Relaxed structures from a DFT study of these cases:
- V (Im-3m)
- pseudomorphic V on Cu(110)

They can include metastable forms and reference structures, such as a clean host or a free molecule. Learned potentials proposed many of the starting structures, and made any amorphous part.

Whole layers (Cu11V, net moment 2.9 μB), relaxed in r2SCAN+rVV10 with the first 3 atoms held:
12
Lattice="2.5177 0 0 0 3.5606 0 0 0 34.6" pbc="T T F"
Cu 0 0 2
Cu 1.259 1.78 3.259
Cu 0 0 4.518
Cu 1.259 1.78 5.775
Cu 0 0 7.04
Cu 1.259 1.78 8.294
Cu 0 0 9.562
Cu 1.259 1.78 10.813
Cu 0 0 12.081
Cu 1.259 1.78 13.336
Cu 0 0 14.623
V 1.259 1.78 15.989

Whole layers (Cu11V, net moment 1.4 μB), relaxed in PBEsol with the first 3 atoms held:
12
Lattice="2.52 0 0 0 3.5638 0 0 0 34.6311" pbc="T T F"
Cu 0 0 2.002
Cu 1.26 1.782 3.262
Cu 0 0 4.522
Cu 1.26 1.782 5.778
Cu 0 0 7.044
Cu 1.26 1.782 8.298
Cu 0 0 9.568
Cu 1.26 1.782 10.82
Cu 0 0 12.088
Cu 1.26 1.782 13.354
Cu 0 0 14.641
V 1.26 1.782 15.925

Whole layers (Cu11V, net moment 1.7 μB), relaxed in rev-vdW-DF2 with the first 3 atoms held:
12
Lattice="2.5511 0 0 0 3.6078 0 0 0 35.0588" pbc="T T F"
Cu 0 0 2.026
Cu 1.276 1.804 3.302
Cu 0 0 4.578
Cu 1.276 1.804 5.851
Cu 0 0 7.133
Cu 1.276 1.804 8.402
Cu 0 0 9.688
Cu 1.276 1.804 10.956
Cu 0 0 12.239
Cu 1.276 1.804 13.519
Cu 0 0 14.829
V 1.276 1.804 16.125

Whole layers (Cu11V, net moment 2.2 μB), relaxed in RPBE with the first 3 atoms held:
12
Lattice="2.5973 0 0 0 3.6731 0 0 0 35.6934" pbc="T T F"
Cu 0 0 2.063
Cu 1.299 1.837 3.362
Cu 0 0 4.661
Cu 1.299 1.837 5.957
Cu 0 0 7.263
Cu 1.299 1.837 8.556
Cu 0 0 9.865
Cu 1.299 1.837 11.157
Cu 0 0 12.463
Cu 1.299 1.837 13.765
Cu 0 0 15.101
V 1.299 1.837 16.426

Whole layers (Cu11V2, net moment 0.2 μB), relaxed in PBEsol with the first 3 atoms held:
13
Lattice="2.52 0 0 0 3.5638 0 0 0 34.6311" pbc="T T F"
Cu 0 0 2.002
Cu 1.26 1.782 3.262
Cu 0 0 4.522
Cu 1.259 1.782 5.779
Cu 2.518 0 7.043
Cu 1.258 1.782 8.297
Cu 2.516 0 9.565
Cu 1.255 1.782 10.817
Cu 2.514 0 12.084
Cu 1.253 1.782 13.35
Cu 2.512 0 14.604
V 1.252 1.782 15.993
V 2.512 0 17.331

Whole layers (Cu11V2, net moment 0.2 μB), relaxed in rev-vdW-DF2 with the first 3 atoms held:
13
Lattice="2.5511 0 0 0 3.6078 0 0 0 35.0588" pbc="T T F"
Cu 0 0 2.026
Cu 1.276 1.804 3.302
Cu 0 0 4.578
Cu 1.276 1.804 5.851
Cu 0 0 7.131
Cu 1.276 1.804 8.401
Cu 0.001 0 9.685
Cu 1.277 1.804 10.953
Cu 0.002 0 12.236
Cu 1.277 1.804 13.518
Cu 0.002 0 14.787
V 1.278 1.804 16.188
V 0.002 0 17.518

Whole layers (Cu11V2, net moment 0.5 μB), relaxed in RPBE with the first 3 atoms held:
13
Lattice="2.5973 0 0 0 3.6731 0 0 0 35.6934" pbc="T T F"
Cu 0 0 2.063
Cu 1.299 1.837 3.362
Cu 0 0 4.661
Cu 1.299 1.837 5.957
Cu 0 0 7.261
Cu 1.299 1.837 8.554
Cu 0 0 9.862
Cu 1.299 1.837 11.153
Cu 0 0 12.46
Cu 1.299 1.837 13.766
Cu 0.001 0 15.056
V 1.3 1.837 16.481
V 0.001 0 17.817

Whole layers (Cu11V2, net moment 0.7 μB), relaxed in r2SCAN+rVV10 with the first 3 atoms held:
13
Lattice="2.5177 0 0 0 3.5606 0 0 0 34.6" pbc="T T F"
Cu 0 0 2
Cu 1.259 1.78 3.259
Cu 0 0 4.518
Cu 1.259 1.78 5.776
Cu 0.001 0 7.039
Cu 1.261 1.78 8.293
Cu 0.003 0 9.56
Cu 1.262 1.78 10.811
Cu 0.004 0 12.078
Cu 1.264 1.78 13.342
Cu 0.006 0 14.595
V 1.265 1.78 16.002
V 0.007 0 17.433

Whole layers (Cu11V2, net moment 2.4 μB), relaxed in r2SCAN+rVV10 with the first 3 atoms held:
13
Lattice="2.5177 0 0 0 3.5606 0 0 0 34.6" pbc="T T F"
Cu 0 0 2
Cu 1.259 1.78 3.259
Cu 0 0 4.518
Cu 1.259 1.78 5.776
Cu 0 0 7.04
Cu 1.259 1.78 8.295
Cu 0 0 9.561
Cu 1.259 1.78 10.819
Cu 0 0 12.078
Cu 1.259 1.78 13.354
Cu 0 0 14.621
V 1.259 1.78 15.973
V 1.259 0 17.643

Whole layers (Cu11V2, net moment 0.7 μB), relaxed in r2SCAN+rVV10 with the first 3 atoms held:
13
Lattice="2.5177 0 0 0 3.5606 0 0 0 34.6" pbc="T T F"
Cu 0 0 2
Cu 1.259 1.78 3.259
Cu 0 0 4.518
Cu 1.259 1.78 5.776
Cu 0 0 7.038
Cu 1.259 1.78 8.294
Cu 0 0 9.554
Cu 1.259 1.78 10.819
Cu 0 0 12.055
Cu 1.259 1.78 13.372
Cu 0 0 14.518
V 0 1.78 16.16
V 1.259 0 17.557

Whole layers (Cu11V2, net moment 2.1 μB), relaxed in r2SCAN+rVV10 with the first 3 atoms held:
13
Lattice="2.5177 0 0 0 3.5606 0 0 0 34.6" pbc="T T F"
Cu 0 0 2
Cu 1.259 1.78 3.259
Cu 0 0 4.518
Cu 1.259 1.78 5.776
Cu 0 0 7.038
Cu 1.259 1.78 8.295
Cu 0 0 9.555
Cu 1.259 1.78 10.822
Cu 0 0 12.058
Cu 1.259 1.78 13.382
Cu 0 0 14.525
V 0 1.78 16.157
V 0 0 17.853

Whole layers (Cu11V3, net moment 0.8 μB), relaxed in PBEsol with the first 3 atoms held:
14
Lattice="2.52 0 0 0 3.5638 0 0 0 34.6311" pbc="T T F"
Cu 0 0 2.002
Cu 1.26 1.782 3.262
Cu 0 0 4.522
Cu 1.261 1.782 5.779
Cu 0.001 0 7.045
Cu 1.262 1.782 8.3
Cu 0.003 0 9.569
Cu 1.264 1.782 10.821
Cu 0.005 0 12.091
Cu 1.266 1.782 13.355
Cu 0.006 0 14.619
V 1.267 1.782 15.986
V 0.008 0 17.434
V 1.268 1.782 18.798

Whole layers (Cu11V3, net moment 0.4 μB), relaxed in PBEsol with the first 3 atoms held:
14
Lattice="2.52 0 0 0 3.5638 0 0 0 34.6311" pbc="T T F"
Cu 0 0 2.002
Cu 1.26 1.782 3.262
Cu 0 0 4.522
Cu 1.261 1.782 5.779
Cu 0.002 0 7.046
Cu 1.263 1.782 8.3
Cu 0.005 0.001 9.569
Cu 1.265 1.783 10.822
Cu 0.007 0.001 12.09
Cu 1.272 1.783 13.356
Cu 0.02 0.001 14.618
V 1.321 1.783 15.992
V 0.443 0.001 17.359
V 2.038 1.783 18.649

Whole layers (Cu11V3, net moment 0.8 μB), relaxed in rev-vdW-DF2 with the first 3 atoms held:
14
Lattice="2.5511 0 0 0 3.6078 0 0 0 35.0588" pbc="T T F"
Cu 0 0 2.026
Cu 1.276 1.804 3.302
Cu 0 0 4.578
Cu 1.276 1.804 5.852
Cu 0.001 0 7.135
Cu 1.277 1.804 8.405
Cu 0.002 0 9.69
Cu 1.278 1.804 10.958
Cu 0.003 0 12.243
Cu 1.279 1.804 13.525
Cu 0.004 0 14.804
V 1.28 1.804 16.18
V 0.005 0 17.628
V 1.281 1.804 18.988

Whole layers (Cu11V3, net moment 0.3 μB), relaxed in rev-vdW-DF2 with the first 3 atoms held:
14
Lattice="2.5511 0 0 0 3.6078 0 0 0 35.0588" pbc="T T F"
Cu 0 0 2.026
Cu 1.276 1.804 3.302
Cu 0 0 4.578
Cu 1.276 1.804 5.851
Cu 0 0 7.134
Cu 1.275 1.804 8.403
Cu 2.551 0 9.689
Cu 1.274 1.804 10.958
Cu 2.55 0 12.24
Cu 1.278 1.804 13.524
Cu 0.011 0 14.8
V 1.338 1.804 16.185
V 0.475 0 17.539
V 2.108 1.804 18.814

Whole layers (Cu11V3, net moment 1 μB), relaxed in RPBE with the first 3 atoms held:
14
Lattice="2.5973 0 0 0 3.6731 0 0 0 35.6934" pbc="T T F"
Cu 0 0 2.063
Cu 1.299 1.837 3.362
Cu 0 0 4.661
Cu 1.297 1.837 5.958
Cu 2.595 0 7.262
Cu 1.296 1.837 8.555
Cu 2.595 0 9.864
Cu 1.296 1.837 11.154
Cu 2.594 0 12.462
Cu 1.295 1.837 13.768
Cu 2.592 0 15.066
V 1.29 1.837 16.467
V 2.586 0 17.916
V 1.286 1.837 19.281

Whole layers (Cu11V3, net moment 0.8 μB), relaxed in RPBE with the first 3 atoms held:
14
Lattice="2.5973 0 0 0 3.6731 0 0 0 35.6934" pbc="T T F"
Cu 0 0 2.063
Cu 1.299 1.837 3.362
Cu 0 0 4.661
Cu 1.299 1.837 5.957
Cu 0.001 0 7.263
Cu 1.3 1.837 8.556
Cu 0.002 0 9.864
Cu 1.3 1.837 11.155
Cu 0.002 0 12.462
Cu 1.304 1.837 13.769
Cu 0.016 0.001 15.067
V 1.364 1.837 16.474
V 0.419 0.001 17.852
V 2.006 1.837 19.141

Whole layers (Cu11V3, net moment 1.7 μB), relaxed in r2SCAN+rVV10 with the first 3 atoms held:
14
Lattice="2.5177 0 0 0 3.5606 0 0 0 34.6" pbc="T T F"
Cu 0 0 2
Cu 1.259 1.78 3.259
Cu 0 0 4.518
Cu 1.258 1.78 5.776
Cu 2.517 0 7.041
Cu 1.258 1.78 8.294
Cu 2.516 0 9.563
Cu 1.257 1.78 10.813
Cu 2.515 0 12.081
Cu 1.254 1.78 13.345
Cu 2.509 0 14.607
V 1.231 1.78 15.983
V 2.313 0 17.433
V 0.864 1.78 18.845

Whole layers (Cu11V3, net moment 2 μB), relaxed in r2SCAN+rVV10 with the first 3 atoms held:
14
Lattice="2.5177 0 0 0 3.5606 0 0 0 34.6" pbc="T T F"
Cu 0 0 2
Cu 1.259 1.78 3.259
Cu 0 0 4.518
Cu 1.259 1.78 5.776
Cu 0 0 7.042
Cu 1.259 1.78 8.295
Cu 0 0 9.565
Cu 1.259 1.78 10.818
Cu 0 0 12.084
Cu 1.259 1.78 13.348
Cu 0 0 14.626
V 1.259 1.78 15.956
V 1.259 0 17.423
V 1.259 1.78 18.958

Whole layers (Cu11V3, net moment 1.7 μB), relaxed in r2SCAN+rVV10 with the first 3 atoms held:
14
Lattice="2.5177 0 0 0 3.5606 0 0 0 34.6" pbc="T T F"
Cu 0 0 2
Cu 1.259 1.78 3.259
Cu 0 0 4.518
Cu 1.259 1.78 5.776
Cu 2.517 0 7.041
Cu 1.257 1.78 8.294
Cu 2.516 0 9.563
Cu 1.257 1.78 10.814
Cu 2.515 0 12.082
Cu 1.258 1.78 13.345
Cu 0.002 0 14.607
V 1.28 1.78 15.984
V 0.198 0 17.433
V 1.649 1.78 18.846

Whole layers (Cu11V3, net moment 2.4 μB), relaxed in r2SCAN+rVV10 with the first 3 atoms held:
14
Lattice="2.5177 0 0 0 3.5606 0 0 0 34.6" pbc="T T F"
Cu 0 0 2
Cu 1.259 1.78 3.259
Cu 0 0 4.518
Cu 1.259 1.78 5.776
Cu 0 0 7.04
Cu 1.259 1.78 8.295
Cu 0 0 9.559
Cu 1.259 1.78 10.821
Cu 0 0 12.063
Cu 1.259 1.78 13.374
Cu 0 0 14.53
V 0 1.78 16.136
V 1.259 0 17.395
V 1.259 1.78 19.001

Whole layers (Cu11V3, net moment 1.8 μB), relaxed in r2SCAN+rVV10 with the first 3 atoms held:
14
Lattice="2.5177 0 0 0 3.5606 0 0 0 34.6" pbc="T T F"
Cu 0 0 2
Cu 1.259 1.78 3.259
Cu 0 0 4.518
Cu 1.259 1.78 5.775
Cu 0 0 7.036
Cu 1.259 1.78 8.292
Cu 0 0 9.552
Cu 1.259 1.78 10.817
Cu 0 0 12.054
Cu 1.259 1.78 13.371
Cu 0 0 14.522
V 0 1.78 16.144
V 0 0 17.741
V 1.259 1.78 19.014

Whole layers (Cu11V3, net moment 1 μB), relaxed in r2SCAN+rVV10 with the first 3 atoms held:
14
Lattice="2.5177 0 0 0 3.5606 0 0 0 34.6" pbc="T T F"
Cu 0 0 2
Cu 1.259 1.78 3.259
Cu 0 0 4.518
Cu 1.259 1.78 5.776
Cu 0 0 7.04
Cu 1.258 1.78 8.293
Cu 2.517 3.56 9.562
Cu 1.258 1.78 10.812
Cu 2.517 3.56 12.079
Cu 1.257 1.78 13.343
Cu 2.516 3.56 14.607
V 1.256 1.78 15.98
V 2.514 3.56 17.46
V 1.254 1.78 18.881

Whole layers (Cu11V, net moment 1.2 μB), relaxed in r2SCAN+rVV10 with the first 3 atoms held:
12
Lattice="2.5177 0 0 0 3.5606 0 0 0 34.6" pbc="T T F"
Cu 0 0 2
Cu 1.259 1.78 3.259
Cu 0 0 4.518
Cu 1.259 1.78 5.775
Cu 0 0 7.037
Cu 1.259 1.78 8.293
Cu 0 0 9.557
Cu 1.259 1.78 10.808
Cu 0 0 12.09
Cu 1.259 1.78 13.339
V 0 0 14.759
Cu 1.259 1.78 16.075

Whole layers (Cu11V), relaxed in PBEsol with the first 3 atoms held:
12
Lattice="2.52 0 0 0 3.5638 0 0 0 34.6311" pbc="T T F"
Cu 0 0 2.002
Cu 1.26 1.782 3.262
Cu 0 0 4.522
Cu 1.26 1.782 5.779
Cu 0 0 7.043
Cu 1.26 1.782 8.299
Cu 0 0 9.565
Cu 1.26 1.782 10.818
Cu 0 0 12.104
Cu 1.26 1.782 13.352
V 0 0 14.742
Cu 1.26 1.782 16.058

Whole layers (Cu11V), relaxed in rev-vdW-DF2 with the first 3 atoms held:
12
Lattice="2.5511 0 0 0 3.6078 0 0 0 35.0588" pbc="T T F"
Cu 0 0 2.026
Cu 1.276 1.804 3.302
Cu 0 0 4.578
Cu 1.276 1.804 5.851
Cu 0 0 7.132
Cu 1.276 1.804 8.403
Cu 0 0 9.686
Cu 1.276 1.804 10.952
Cu 0 0 12.257
Cu 1.276 1.804 13.521
V 0 0 14.917
Cu 1.276 1.804 16.253

Whole layers (Cu11V, net moment 0.7 μB), relaxed in RPBE with the first 3 atoms held:
12
Lattice="2.5973 0 0 0 3.6731 0 0 0 35.6934" pbc="T T F"
Cu 0 0 2.063
Cu 1.299 1.837 3.362
Cu 0 0 4.661
Cu 1.299 1.837 5.956
Cu 0 0 7.26
Cu 1.298 1.837 8.553
Cu 0 0 9.86
Cu 1.298 1.837 11.148
Cu 2.597 0 12.478
Cu 1.298 1.837 13.765
V 2.597 0 15.182
Cu 1.298 1.837 16.53
